Relaxed point defects in MgHg3S4 (P-43m)

Each is one defect in a periodic cell, named by the atoms that it adds and removes. Nearby atoms may have rearranged, and its site needn't be the most stable one. Unless it was free, the lattice is the bulk crystal's, which may come from another functional.

S in place of one Mg atom (Hg18Mg5S25, charge -1, atomic moments summing to 0.7 μB), loosely relaxed in r2SCAN+rVV10:
48
Lattice="-5.8302 -5.8302 5.8302 -5.8302 5.8302 5.8302 -5.8302 0 -11.6603" pbc="T T T"
Hg -8.38 -0.032 -8.827
S -10.048 -1.25 -7.181
S -7.134 1.445 -7.186
S -10.387 4.392 -7.068
Hg -8.787 2.879 -5.887
Mg -11.648 0.001 -5.8
Mg -5.78 -0.018 -5.777
Hg -8.829 -3.006 -5.681
S -10.412 -4.543 -4.559
S -7.229 -1.443 -4.413
S -10.221 1.369 -4.365
S -4.298 1.198 -4.258
S -12.996 -1.316 -4.227
Hg -11.756 2.895 -2.974
Hg -11.41 -2.985 -2.921
Hg -8.729 -0.063 -2.884
Hg -2.877 -0.646 -2.806
Hg -14.662 -0.103 -2.609
S -7.207 1.417 -1.46
S -13.063 1.429 -1.35
S -10.29 4.399 -1.439
S -4.549 -1.646 -1.279
S -10.192 -1.447 -1.306
Mg -5.789 0.057 -0.052
Hg -8.802 2.871 -0.113
Mg -11.676 -0.034 0.024
Hg -8.761 -3.052 0.147
S -7.238 -1.331 1.328
S -7.154 4.21 1.345
S -13.056 -1.471 1.428
S -4.284 1.35 1.389
S -10.25 1.389 1.406
Hg -14.716 -0.022 2.745
Hg -11.551 -2.968 2.849
Hg -5.5 -2.526 2.805
Hg -8.724 -0.001 2.927
Hg -11.773 2.778 2.908
Hg -5.617 2.806 2.994
S -7.685 -3.509 3.96
S -10.345 -1.309 4.432
S -13.203 1.327 4.406
S -7.242 1.383 4.444
S -7.015 -5.273 4.643
Mg -11.765 0.048 5.878
Hg -8.895 -2.529 6.145
Hg -8.707 2.791 6.072
S -7.104 4.407 7.078
S -10.316 1.334 7.389

S in place of one Hg atom (Hg17Mg6S25, charge +4), loosely relaxed in r2SCAN+rVV10:
48
Lattice="-5.8302 -5.8302 5.8302 -5.8302 5.8302 5.8302 -5.8302 0 -11.6603" pbc="T T T"
S -7.226 -1.423 -10.144
S -7.047 1.838 -7.581
Hg -8.423 -2.598 -6.106
Mg -5.683 0.178 -6.027
Mg -11.632 -0.167 -5.734
Mg -11.805 -5.637 -5.612
Hg -9.048 3.234 -5.567
S -7.006 -1.318 -4.559
S -10.225 1.33 -4.453
S -4.438 1.438 -4.39
S -10.409 -4 -4.054
S -12.914 -1.718 -4.02
Hg -8.44 0.146 -3.159
S -11.648 -2.869 -2.911
Hg -2.905 -0.031 -2.913
Hg -11.655 2.77 -2.933
Hg -5.828 2.869 -2.805
S -10.359 -1.709 -1.771
S -10.271 4.391 -1.507
S -4.4 -1.416 -1.408
S -13.087 1.329 -1.403
S -7.322 1.407 -1.371
Mg -11.678 -0.152 -0.098
Mg -5.861 -0.01 -0.033
Hg -8.827 2.945 0.058
Hg -8.551 -3.167 0.181
S -10.251 1.264 1.296
S -13.04 -1.462 1.417
S -7.283 -1.383 1.377
S -7.26 4.405 1.409
S -4.568 1.492 1.456
Hg -3.245 -0.222 2.602
Hg -5.868 -2.945 2.762
Hg -11.435 2.907 2.79
Hg -8.745 0.008 2.924
Hg -6.06 2.903 3.042
Hg -14.263 -0.222 3.243
S -7.213 -4.38 4.4
S -4.457 -1.49 4.408
S -10.247 -1.387 4.43
S -12.918 1.484 4.372
S -7.238 1.259 4.547
S -4.67 4.513 4.573
Hg -8.989 -3.182 5.585
Hg -8.652 2.964 5.764
Mg -11.635 -0.011 5.873
S -10.171 1.42 7.191
Hg -9.116 0.204 9.034

S in place of one Hg atom (Hg17Mg6S25, charge +2), loosely relaxed in r2SCAN+rVV10:
48
Lattice="-5.8302 -5.8302 5.8302 -5.8302 5.8302 5.8302 -5.8302 0 -11.6603" pbc="T T T"
S -7.127 1.624 -7.711
Mg -5.801 0.149 -5.985
Hg -8.571 -2.782 -5.881
Mg -11.598 -0.179 -5.694
Hg -8.915 3.108 -5.601
S -7.171 -1.252 -4.482
S -10.426 -4.36 -4.374
S -10.125 1.289 -4.422
S -13.074 4.333 -4.385
S -12.93 -1.892 -4.195
S -11.686 -3.095 -3.084
Hg -2.993 -0.019 -3.032
Hg -11.566 2.797 -2.999
Hg -5.798 -2.792 -2.918
Hg -8.625 -0.085 -2.74
Hg -14.774 0.163 -2.645
S -10.301 4.405 -1.453
S -7.192 -4.326 -1.392
S -4.402 -1.335 -1.368
S -13.032 1.406 -1.383
S -7.169 1.511 -1.411
S -10.222 -1.234 -1.289
Hg -8.779 -2.818 -0.064
Mg -5.857 0.048 0.027
Mg -0.142 -0.018 0.008
Hg -8.754 2.908 -0.028
Mg -11.594 0.098 0.112
S -10.258 -4.358 1.342
S -7.195 -1.425 1.419
S -13.082 -1.331 1.428
S -7.244 4.404 1.424
S -10.202 1.509 1.51
S -4.493 1.469 1.474
Hg -3.133 -0.219 2.692
Hg -5.826 -2.994 2.817
Hg -11.596 -2.869 2.884
Hg -8.668 0.001 2.865
Hg -6.046 2.844 3.001
Hg -14.478 -0.045 3.126
S -7.263 -4.446 4.349
S -4.428 -1.495 4.429
S -10.223 -1.344 4.414
S -4.529 4.39 4.459
S -7.206 1.249 4.582
Hg -8.96 -3.133 5.58
Hg -8.735 2.92 5.703
Mg -11.669 0.001 5.852
S -10.152 1.359 7.212

S in place of one Hg atom (Hg17Mg6S25, charge +3, atomic moments summing to 0.7 μB), loosely relaxed in r2SCAN+rVV10:
48
Lattice="-5.8302 -5.8302 5.8302 -5.8302 5.8302 5.8302 -5.8302 0 -11.6603" pbc="T T T"
S -7.173 1.658 -7.679
Hg -8.439 -2.572 -6.046
Mg -5.74 0.18 -6.023
Mg -11.628 -0.186 -5.721
Hg -9.01 3.161 -5.534
S -7.062 -1.25 -4.492
S -10.17 1.27 -4.431
S -13.066 4.338 -4.355
S -10.514 -4.197 -4.232
S -13.013 -1.821 -4.173
S -11.755 -3.059 -3.066
Hg -2.955 -0.03 -2.995
Hg -11.612 2.748 -2.977
Hg -8.586 -0.064 -2.864
Hg -14.86 0.189 -2.629
S -10.299 4.374 -1.473
S -4.41 -1.384 -1.413
S -10.166 -1.319 -1.395
S -13.075 1.38 -1.376
S -7.224 1.464 -1.414
Hg -8.719 -2.835 -0.008
Mg -11.651 0.004 0.04
Mg -5.846 0.016 -0.015
Hg -8.756 2.923 0.013
Mg -0.174 0.054 0.081
S -10.212 -4.369 1.34
S -13.071 -1.395 1.436
S -7.213 -1.392 1.421
S -10.199 1.381 1.406
S -4.522 1.476 1.44
S -7.234 4.392 1.423
Hg -3.126 -0.153 2.663
Hg -5.844 -2.997 2.798
Hg -11.551 2.931 2.848
Hg -11.594 -2.958 2.897
Hg -8.702 -0.007 2.934
Hg -6.008 2.853 3.017
Hg -14.329 -0.17 3.269
S -7.261 -4.426 4.354
S -4.445 -1.472 4.386
S -10.255 -1.388 4.412
S -12.977 1.513 4.444
S -4.582 4.437 4.517
S -7.22 1.265 4.567
Hg -8.909 -3.087 5.638
Hg -8.709 2.952 5.736
Mg -11.649 -0.011 5.866
S -10.157 1.38 7.199

S in place of one Hg atom (Hg17Mg6S25, charge +1, atomic moments summing to 0.7 μB), loosely relaxed in r2SCAN+rVV10:
48
Lattice="-5.8302 -5.8302 5.8302 -5.8302 5.8302 5.8302 -5.8302 0 -11.6603" pbc="T T T"
S -7.236 -1.414 -10.226
S -7.421 1.703 -7.519
S -10.232 -1.495 -7.119
Mg -5.786 0.19 -6.032
Hg -8.576 -2.955 -5.694
Mg -11.656 -0.168 -5.652
Hg -8.906 3.189 -5.567
S -7.129 -1.238 -4.561
S -10.101 -4.519 -4.545
S -10.186 1.342 -4.426
S -13.241 -1.7 -4.099
S -12.114 -2.987 -2.959
Hg -5.809 -2.799 -2.986
Hg -2.928 -0.027 -2.988
Hg -11.551 2.917 -2.971
Hg -8.649 -0.079 -2.869
Hg -14.752 0.195 -2.572
S -10.218 4.501 -1.491
S -10.163 -1.385 -1.42
S -4.399 -1.371 -1.4
S -12.938 1.425 -1.426
S -7.218 1.462 -1.417
Hg -8.692 -2.89 -0.093
Hg -8.767 2.975 -0.065
Mg -11.542 0 -0.009
Mg -5.871 0.001 -0.01
Mg -0.02 0.011 0.011
S -10.202 -4.393 1.337
S -12.956 -1.397 1.422
S -7.223 -1.419 1.428
S -4.491 1.394 1.438
S -10.216 1.478 1.414
S -7.22 4.375 1.431
Hg -3.15 -0.255 2.792
Hg -11.578 -2.965 2.907
Hg -5.811 -2.896 2.902
Hg -8.739 0.02 2.859
Hg -14.463 0.114 2.916
Hg -6.003 2.758 2.983
S -7.23 -4.432 4.384
S -10.233 -1.376 4.423
S -12.937 1.456 4.411
S -4.556 4.345 4.415
S -7.255 1.237 4.587
Hg -8.921 -3.112 5.624
Hg -8.736 2.925 5.783
Mg -11.633 -0.007 5.886
S -10.19 1.402 7.277

Mg in place of one S atom (Hg18Mg7S23, charge +2), loosely relaxed in r2SCAN+rVV10:
48
Lattice="-5.8302 -5.8302 5.8302 -5.8302 5.8302 5.8302 -5.8302 0 -11.6603" pbc="T T T"
S -7.373 1.28 -7.2
S -10.099 -1.673 -7.051
Mg -5.848 -0.128 -5.908
Hg -8.874 2.879 -5.786
Hg -9.01 -3.532 -5.581
S -7.275 -1.547 -4.394
S -4.606 1.339 -4.391
S -10.42 1.41 -4.439
S -13.067 4.39 -4.39
Hg -8.658 0.33 -3.115
Hg -2.976 -0.003 -2.951
Mg -8.622 -2.831 -2.821
Hg -11.699 2.954 -2.733
Hg -12.132 -2.717 -2.59
S -10.153 4.638 -1.69
S -10.133 -1.53 -1.5
S -4.342 -1.455 -1.369
S -13.085 1.327 -1.428
S -7.238 1.434 -1.425
Hg -8.751 3.114 -0.189
Mg -11.603 -0.074 -0.078
Mg -5.862 -0.067 -0.062
Hg -8.673 -3.148 0.386
S -10.148 1.405 1.223
S -13.128 -1.398 1.305
S -7.214 -1.448 1.428
S -4.482 1.3 1.425
S -7.265 4.459 1.363
Hg -14.933 0.306 2.195
Hg -5.872 2.911 2.832
Hg -5.723 -2.882 2.942
Hg -11.751 -2.768 2.913
Hg -3.049 -0.159 2.919
Hg -8.736 0.032 2.874
Hg -11.311 2.816 2.902
S -7.284 -4.382 4.346
S -13.142 1.447 4.299
S -10.24 -1.386 4.386
S -7.172 1.338 4.388
Mg -6.128 5.549 5.504
Mg -11.712 0.021 5.736
Hg -8.892 -3.038 5.804
Mg -5.794 -0.153 5.777
Hg -8.646 2.795 5.853
S -7.288 -1.516 7.165
S -10.304 1.406 7.176
Hg -8.752 0.046 8.603
S -10.224 -1.424 10.157

Mg in place of one S atom (Hg18Mg7S23, charge +4), loosely relaxed in r2SCAN+rVV10:
48
Lattice="-5.8302 -5.8302 5.8302 -5.8302 5.8302 5.8302 -5.8302 0 -11.6603" pbc="T T T"
S -7.325 1.283 -7.283
Hg -8.446 -2.738 -6.367
Mg -5.895 -0.063 -5.857
Hg -8.847 2.845 -5.937
S -10.38 1.389 -4.552
S -7.317 -1.526 -4.385
S -4.569 1.252 -4.349
Hg -8.783 0.486 -3.001
Hg -11.695 2.876 -2.997
Hg -2.884 -0.034 -2.895
Hg -12.14 -2.654 -2.634
Mg -8.442 -2.598 -2.616
S -7.348 -4.37 -1.524
S -10.186 -1.493 -1.479
S -13.077 1.247 -1.543
S -4.397 -1.441 -1.394
S -7.216 1.436 -1.439
S -10.34 4.302 -1.391
Mg -5.898 -0.074 -0.072
Mg -11.678 -0.049 -0.041
Hg -8.725 2.849 0.058
Hg -8.823 -3.053 0.478
S -13.121 -1.496 1.29
S -10.17 1.217 1.329
S -4.57 1.387 1.334
S -7.292 4.445 1.349
S -7.257 -1.443 1.392
S -1.475 -1.42 1.448
Hg -3.08 0.044 2.769
Hg -11.156 2.836 2.822
Hg -5.868 2.946 2.834
Hg -5.808 -2.952 2.873
Hg -11.625 -2.858 2.882
Hg -8.65 -0.065 3.014
Hg -14.336 -0.526 3.179
S -7.293 -4.354 4.379
S -10.305 -1.379 4.386
S -4.455 -1.44 4.378
S -7.209 1.427 4.388
Mg -6.203 5.505 5.479
Hg -8.922 -2.994 5.772
Mg -5.919 -0.095 5.774
Mg -11.727 0.019 5.77
Hg -8.706 2.834 5.839
S -7.34 -1.499 7.148
S -10.333 1.428 7.141
Hg -8.887 -0.012 8.548
S -10.248 -1.414 10.176

Mg in place of one S atom (Hg18Mg7S23, charge -2), relaxed in r2SCAN+rVV10:
48
Lattice="-5.8302 -5.8302 5.8302 -5.8302 5.8302 5.8302 -5.8302 0 -11.6603" pbc="T T T"
Hg -8.813 -0.08 -8.453
S -7.312 1.424 -7.074
S -10.266 -1.456 -6.937
Mg -5.972 -0.098 -5.774
Hg -8.689 3.067 -5.728
S -4.532 1.457 -4.481
S -7.468 -1.543 -4.421
S -10.214 1.472 -4.376
S -12.786 -1.498 -4.349
Mg -9.844 -2.431 -4.083
Hg -11.887 -4.387 -3.66
Hg -3.049 -0.01 -3.067
Hg -14.248 -0.02 -2.955
Hg -11.557 3.078 -2.86
Hg -8.561 0.229 -2.82
S -10.166 -1.54 -1.684
S -4.494 -1.432 -1.484
S -10.189 4.664 -1.457
S -12.826 1.427 -1.423
S -7.134 1.553 -1.299
Hg -15.349 1.459 -0.333
Hg -8.723 -2.962 -0.132
Mg -11.528 -0.149 -0.145
Hg -8.901 3.05 -0.065
Mg -5.804 -0.028 0.029
S -7.218 -1.455 1.433
S -1.516 -1.442 1.416
S -4.321 1.308 1.442
S -10.233 1.361 1.355
S -7.24 4.353 1.447
S -13.056 -1.22 1.458
Hg -14.733 0.876 2.589
Hg -11.65 -2.725 2.879
Hg -8.748 -0.018 2.897
Hg -11.796 2.807 2.858
Hg -5.771 2.817 2.887
Hg -5.772 -2.857 3.069
S -7.375 -4.462 4.291
S -7.308 1.458 4.426
S -10.138 -1.443 4.531
S -12.868 1.343 4.615
Mg -6 5.742 5.666
Hg -8.896 2.918 5.848
Mg -5.881 0.133 5.856
Hg -8.564 -2.929 5.965
Mg -11.535 -0.071 6.002
S -10.178 1.372 7.423
S -10.239 -1.443 10.172

Mg in place of one S atom (Hg18Mg7S23, charge +3, atomic moments summing to 0.5 μB), loosely relaxed in r2SCAN+rVV10:
48
Lattice="-5.8302 -5.8302 5.8302 -5.8302 5.8302 5.8302 -5.8302 0 -11.6603" pbc="T T T"
S -7.243 -1.408 -10.22
S -10.179 -1.534 -7.169
S -7.356 1.322 -7.238
Mg -5.894 -0.064 -5.879
Hg -8.97 2.848 -5.885
Hg -9 -3.346 -5.741
S -7.243 -1.478 -4.363
S -4.518 1.294 -4.409
S -10.39 1.383 -4.434
Hg -8.625 0.386 -3.058
Mg -8.665 -2.842 -2.973
Hg -2.873 0.01 -2.914
Hg -11.775 2.877 -2.856
Hg -12.205 -2.708 -2.716
S -7.354 -4.322 -1.592
S -10.159 -1.546 -1.591
S -10.278 4.394 -1.458
S -4.33 -1.415 -1.374
S -13.136 1.296 -1.447
S -7.206 1.49 -1.41
Mg -11.615 -0.082 -0.142
Mg -5.871 -0.049 -0.079
Hg -8.769 2.905 0.053
Hg -8.809 -2.981 0.342
S -13.058 -1.534 1.211
S -10.208 1.266 1.32
S -7.274 4.478 1.334
S -7.241 -1.421 1.389
S -4.516 1.345 1.402
Hg -11.199 2.939 2.813
Hg -5.862 2.968 2.81
Hg -11.595 -2.88 2.878
Hg -5.776 -2.865 2.911
Hg -3.05 -0.079 2.863
Hg -14.297 -0.478 3.017
Hg -8.656 -0.016 2.983
S -7.282 -4.319 4.388
S -10.296 -1.35 4.378
S -7.177 1.437 4.388
Mg -6.132 5.591 5.517
Mg -5.835 -0.084 5.749
Mg -11.747 0.074 5.725
Hg -8.959 -2.995 5.785
Hg -8.677 2.824 5.875
S -7.336 -1.451 7.101
S -10.342 1.442 7.159
Hg -8.805 0.06 8.559
S -10.242 -1.372 10.152

Mg in place of one S atom (Hg18Mg7S23, charge +1, atomic moments summing to 0.6 μB), loosely relaxed in r2SCAN+rVV10:
48
Lattice="-5.8302 -5.8302 5.8302 -5.8302 5.8302 5.8302 -5.8302 0 -11.6603" pbc="T T T"
S -7.354 1.293 -7.174
S -10.074 -1.571 -7.106
Mg -11.578 -0.098 -5.89
Mg -5.887 -0.151 -5.843
Hg -8.896 2.922 -5.772
Hg -9.694 -3.925 -5.72
S -7.35 -1.638 -4.47
S -4.597 1.336 -4.373
S -10.39 1.43 -4.392
S -12.966 4.458 -4.425
Hg -8.558 0.277 -3.196
Hg -2.898 0.014 -2.977
Mg -8.657 -2.939 -2.921
Hg -12.135 -2.774 -2.654
Hg -11.817 2.916 -2.685
S -10.114 -1.567 -1.559
S -7.23 -4.312 -1.498
S -7.199 1.413 -1.456
S -10.214 4.492 -1.526
S -4.3 -1.42 -1.386
S -13.149 1.337 -1.335
Mg -11.609 -0.107 -0.119
Mg -5.835 -0.057 -0.068
Hg -8.746 2.974 -0.136
Hg -8.695 -3.148 0.342
S -13.14 -1.373 1.326
S -10.183 1.347 1.273
S -7.248 4.442 1.325
S -7.244 -1.415 1.395
S -4.463 1.329 1.408
Hg -15.028 0.228 2.453
Hg -11.304 2.944 2.834
Hg -5.863 2.936 2.836
Hg -5.716 -2.766 2.922
Hg -11.748 -2.733 2.899
Hg -3.002 -0.154 2.881
Hg -8.722 0.036 2.923
S -7.238 -4.366 4.305
S -10.23 -1.388 4.409
S -7.161 1.375 4.404
Mg -5.9 5.765 5.614
Hg -8.846 -3.061 5.77
Mg -11.678 0.054 5.752
Hg -8.608 2.865 5.874
S -7.251 -1.496 7.133
S -10.266 1.451 7.193
Hg -8.688 0.085 8.611
S -10.214 -1.416 10.125

Mg in place of one S atom (Hg18Mg7S23, charge -1, atomic moments summing to 0.6 μB), loosely relaxed in r2SCAN+rVV10:
48
Lattice="-5.8302 -5.8302 5.8302 -5.8302 5.8302 5.8302 -5.8302 0 -11.6603" pbc="T T T"
Hg -8.769 -0.105 -8.459
S -10.361 -1.43 -6.994
S -7.322 1.38 -7.026
Mg -11.642 -5.763 -5.814
Mg -6 -0.139 -5.704
Hg -8.753 2.975 -5.689
S -7.589 -1.574 -4.465
S -12.833 -1.381 -4.46
S -4.462 1.371 -4.462
Mg -10.264 -1.962 -4.4
S -10.24 1.341 -4.398
Hg -11.696 -4.267 -3.422
Hg -6.019 -2.985 -3.052
Hg -2.954 -0.037 -2.956
Hg -11.583 2.996 -2.98
Hg -14.317 -0.014 -2.907
Hg -8.515 0.108 -2.713
S -10.233 -1.603 -1.755
S -4.549 -1.417 -1.507
S -12.82 1.395 -1.456
S -16.022 -1.349 -1.396
S -10.279 4.506 -1.381
S -7.13 1.551 -1.304
Hg -8.787 -2.969 -0.152
Mg -11.509 -0.186 -0.185
Hg -8.848 2.98 0.032
Mg -5.796 0 0.057
Hg -14.963 1.558 0.117
S -7.257 -1.465 1.384
S -12.98 -1.354 1.412
S -1.462 -1.37 1.413
S -10.274 1.336 1.351
S -7.208 4.432 1.392
S -4.316 1.342 1.489
Hg -14.74 0.269 2.752
Hg -11.544 -2.82 2.875
Hg -8.754 -0.036 2.89
Hg -5.705 2.984 2.864
Hg -5.799 -2.883 2.976
S -7.357 1.61 4.287
S -7.251 -4.47 4.381
S -10.133 -1.443 4.522
S -12.99 1.341 4.467
Mg -5.994 0.251 5.686
Hg -8.875 3.02 5.832
Mg -11.549 0.012 5.895
Hg -8.574 -2.962 5.951
S -10.16 1.406 7.351

Hg in place of one S atom (Hg19Mg6S23, charge -2), relaxed in r2SCAN+rVV10:
48
Lattice="-5.8302 -5.8302 5.8302 -5.8302 5.8302 5.8302 -5.8302 0 -11.6603" pbc="T T T"
Hg -8.744 -0.031 -8.661
S -10.106 -1.497 -7.096
S -7.44 1.362 -7.001
Mg -5.886 -0.108 -5.806
Hg -8.791 3.044 -5.693
Hg -8.843 -3.663 -5.488
Hg -11.651 -3.693 -4.804
S -7.245 -1.54 -4.445
S -10.296 1.43 -4.405
Hg -3.025 -0.044 -3.223
Hg -8.769 -0.114 -3.063
Hg -5.9 2.874 -3.011
Hg -14.38 0.055 -2.916
Hg -5.829 -2.843 -2.836
Hg -11.529 3.052 -2.846
Hg -10.9 -3.83 -2.125
S -7.208 1.324 -1.473
S -12.905 1.441 -1.466
S -4.314 -1.365 -1.403
S -10.108 4.534 -1.422
S -10.192 -1.329 -1.333
Hg -8.814 2.799 -0.176
Hg -8.534 -2.744 -0.024
Mg -11.64 0.011 0.04
Mg -5.758 0.026 -0.012
S -10.282 -4.336 1.236
S -7.236 4.318 1.315
S -1.414 -1.411 1.404
S -4.338 1.413 1.395
S -13.117 -1.285 1.505
S -7.093 -1.339 1.508
S -10.25 1.447 1.453
Hg -14.641 0.59 2.629
Hg -8.741 0.029 2.902
Hg -5.769 2.935 2.859
Hg -5.69 -2.887 3.068
S -7.426 -4.443 4.169
S -10.287 -1.404 4.344
S -7.193 1.452 4.383
S -12.924 1.44 4.55
Mg -6.095 5.687 5.528
Hg -8.763 -2.844 5.769
Mg -5.787 0.007 5.766
Mg -11.597 -0.038 5.881
Hg -8.743 2.854 5.865
S -7.221 -1.363 7.158
S -10.224 1.387 7.3
S -10.217 -1.351 10.195

Hg in place of one S atom (Hg19Mg6S23, charge -4), relaxed in r2SCAN+rVV10:
48
Lattice="-5.8302 -5.8302 5.8302 -5.8302 5.8302 5.8302 -5.8302 0 -11.6603" pbc="T T T"
Hg -8.545 0.016 -8.563
S -7.114 1.587 -7.26
Hg -9.895 -3.826 -6.314
Mg -5.796 0.17 -5.788
Hg -8.569 2.955 -5.739
S -13.04 -1.284 -4.387
S -7.154 -1.225 -4.416
S -10.225 1.497 -4.392
Hg -8.389 -3.917 -3.845
Hg -9.971 5.346 -3.844
Hg -11.345 -3.498 -3.625
Hg -8.858 -0.178 -2.953
Hg -2.874 0.039 -3.003
Hg -5.886 2.912 -2.902
Hg -5.788 -2.701 -2.84
Hg -14.407 0.015 -2.742
Hg -11.557 2.953 -2.743
S -10.363 -1.396 -1.4
S -7.254 1.38 -1.394
S -4.356 -1.269 -1.326
S -12.965 1.511 -1.303
S -10.183 4.512 -1.186
Hg -8.735 -2.848 -0.212
Hg -8.734 2.882 -0.011
Mg -11.608 0.051 0.078
Mg -5.827 0.08 0.058
S -10.163 -4.292 1.428
S -1.487 -1.453 1.41
S -7.282 -1.321 1.415
S -4.32 1.381 1.42
S -12.984 -1.313 1.537
S -10.237 1.478 1.529
S -7.193 4.367 1.464
Hg -5.747 2.791 2.931
Hg -5.852 -2.73 2.989
Hg -8.8 -0.022 2.993
S -7.32 -4.387 4.411
S -4.48 -1.143 4.43
S -4.412 4.328 4.375
S -10.272 -1.414 4.517
S -7.359 1.517 4.455
S -12.884 1.486 4.57
Mg -5.863 5.785 5.778
Mg -5.892 0.174 5.866
Hg -8.663 -2.821 5.952
Mg -11.63 0.016 5.955
Hg -8.924 2.895 5.99
S -10.306 1.395 7.444

Hg in place of one S atom (Hg19Mg6S23, charge +1, atomic moments summing to 0.6 μB), loosely relaxed in r2SCAN+rVV10:
48
Lattice="-5.8302 -5.8302 5.8302 -5.8302 5.8302 5.8302 -5.8302 0 -11.6603" pbc="T T T"
S -7.302 -1.374 -10.185
S -7.38 1.361 -7.124
Hg -8.389 -2.703 -6.174
Mg -5.851 0.033 -5.804
Hg -8.839 2.934 -5.793
Hg -9.959 -4.492 -4.532
S -4.381 1.418 -4.46
S -7.234 -1.387 -4.362
S -10.231 1.343 -4.418
Hg -11.562 2.939 -3.061
Hg -11.749 -3.121 -2.957
Hg -2.952 -0.014 -2.932
Hg -8.783 -0.026 -2.81
S -12.95 1.389 -1.517
S -7.229 -4.317 -1.355
S -10.337 -1.421 -1.426
S -4.413 -1.396 -1.388
S -7.245 1.459 -1.44
S -10.294 4.436 -1.414
Hg -8.802 -2.782 0.01
Mg -11.633 0.026 0.015
Mg -5.856 0.023 -0.027
Hg -8.756 2.883 0.037
S -13.066 -1.421 1.374
S -7.244 -1.362 1.421
S -10.226 1.401 1.444
S -4.431 1.412 1.382
S -7.258 4.444 1.396
Hg -11.585 -2.96 2.873
Hg -5.845 -2.909 2.857
Hg -11.595 2.927 2.898
Hg -5.833 2.908 2.852
Hg -8.717 -0.011 2.994
Hg -3.031 0.054 2.966
Hg -14.194 -0.342 3.275
S -7.311 -4.341 4.395
S -10.315 -1.375 4.408
S -7.204 1.447 4.431
S -4.473 -1.467 4.466
Mg -6.113 5.656 5.609
Hg -8.753 2.894 5.824
Hg -8.801 -2.837 5.854
Mg -11.661 0.049 5.863
Mg -5.867 -0.018 5.859
S -7.285 -1.399 7.257
S -10.24 1.433 7.261
Hg -8.747 0.01 8.742
S -10.274 -1.395 10.233

Hg in place of one S atom (Hg19Mg6S23, charge -1, atomic moments summing to 0.7 μB), relaxed in r2SCAN+rVV10:
48
Lattice="-5.8302 -5.8302 5.8302 -5.8302 5.8302 5.8302 -5.8302 0 -11.6603" pbc="T T T"
Hg -8.763 -0.046 -8.68
S -10.112 -1.472 -7.089
S -7.324 1.39 -7.132
Mg -5.9 -0.107 -5.817
Hg -8.744 2.976 -5.73
Hg -8.719 -3.519 -5.41
Hg -11.539 -3.58 -5.004
S -7.242 -1.529 -4.396
S -10.291 1.424 -4.411
S -13.054 4.424 -4.405
Hg -3.045 -0.016 -3.226
Hg -8.788 -0.089 -3.028
Hg -5.885 2.915 -2.968
Hg -14.425 0.008 -2.912
Hg -5.793 -2.907 -2.808
Hg -11.558 3.003 -2.831
Hg -10.842 -3.737 -2.234
S -7.222 1.336 -1.48
S -16.046 -1.387 -1.439
S -4.328 -1.36 -1.418
S -12.974 1.409 -1.412
S -10.147 4.503 -1.415
S -10.184 -1.372 -1.32
Hg -8.769 2.829 -0.142
Hg -8.511 -2.799 0.032
Mg -11.651 -0.023 0.046
Mg -5.775 0.02 -0.021
S -10.325 -4.321 1.243
S -7.236 4.344 1.34
S -10.25 1.439 1.421
S -4.359 1.404 1.403
S -13.162 -1.283 1.505
S -7.101 -1.339 1.513
Hg -14.704 0.469 2.658
Hg -8.734 0.053 2.898
Hg -5.787 2.927 2.868
Hg -5.685 -2.884 3.047
S -7.428 -4.436 4.174
S -10.276 -1.383 4.35
S -7.21 1.46 4.399
S -12.952 1.407 4.537
Mg -6.111 5.667 5.514
Hg -8.803 -2.861 5.779
Mg -5.818 0.011 5.778
Mg -11.593 -0.024 5.893
Hg -8.752 2.893 5.857
S -7.222 -1.398 7.175
S -10.205 1.4 7.302

Hg in place of one S atom (Hg19Mg6S23, charge -3, atomic moments summing to 0.6 μB), relaxed in r2SCAN+rVV10:
48
Lattice="-5.8302 -5.8302 5.8302 -5.8302 5.8302 5.8302 -5.8302 0 -11.6603" pbc="T T T"
Hg -8.548 -0.005 -8.691
S -7.128 1.52 -7.257
S -10.179 -1.217 -7.225
Hg -9.904 -3.897 -6.23
Mg -11.627 0.093 -5.821
Mg -5.79 0.08 -5.801
Hg -8.583 2.991 -5.759
S -12.969 -1.436 -4.458
S -7.152 -1.283 -4.384
S -10.206 1.488 -4.399
Hg -8.627 -3.639 -3.653
Hg -11.308 -3.08 -3.137
Hg -2.947 0.082 -3.038
Hg -8.751 -0.044 -2.912
Hg -5.732 -2.769 -2.836
Hg -14.33 -0.058 -2.837
Hg -11.568 2.912 -2.742
S -7.17 1.441 -1.403
S -4.329 -1.302 -1.342
S -10.249 -1.234 -1.253
S -13.048 1.493 -1.329
S -10.172 4.449 -1.225
Hg -8.687 -2.869 -0.143
Mg -5.802 0.053 0.029
Hg -8.715 2.852 0.002
Mg -11.712 0.093 0.13
S -10.247 -4.264 1.397
S -7.209 -1.363 1.422
S -4.344 1.383 1.426
S -10.229 1.446 1.531
S -7.223 4.387 1.463
S -13.187 -1.202 1.56
Hg -16.043 -0.253 2.072
Hg -11.759 -2.764 2.848
Hg -5.828 2.792 2.918
Hg -5.744 -2.752 2.992
Hg -8.74 -0.047 2.957
S -4.361 4.296 4.306
S -7.281 -4.414 4.351
S -10.251 -1.409 4.483
S -12.942 1.437 4.5
S -7.312 1.438 4.475
Mg -5.878 5.682 5.657
Hg -8.71 -2.921 5.851
Mg -11.647 -0.004 5.916
Hg -8.921 2.837 5.964
S -7.292 4.31 7.184
S -10.278 1.324 7.42
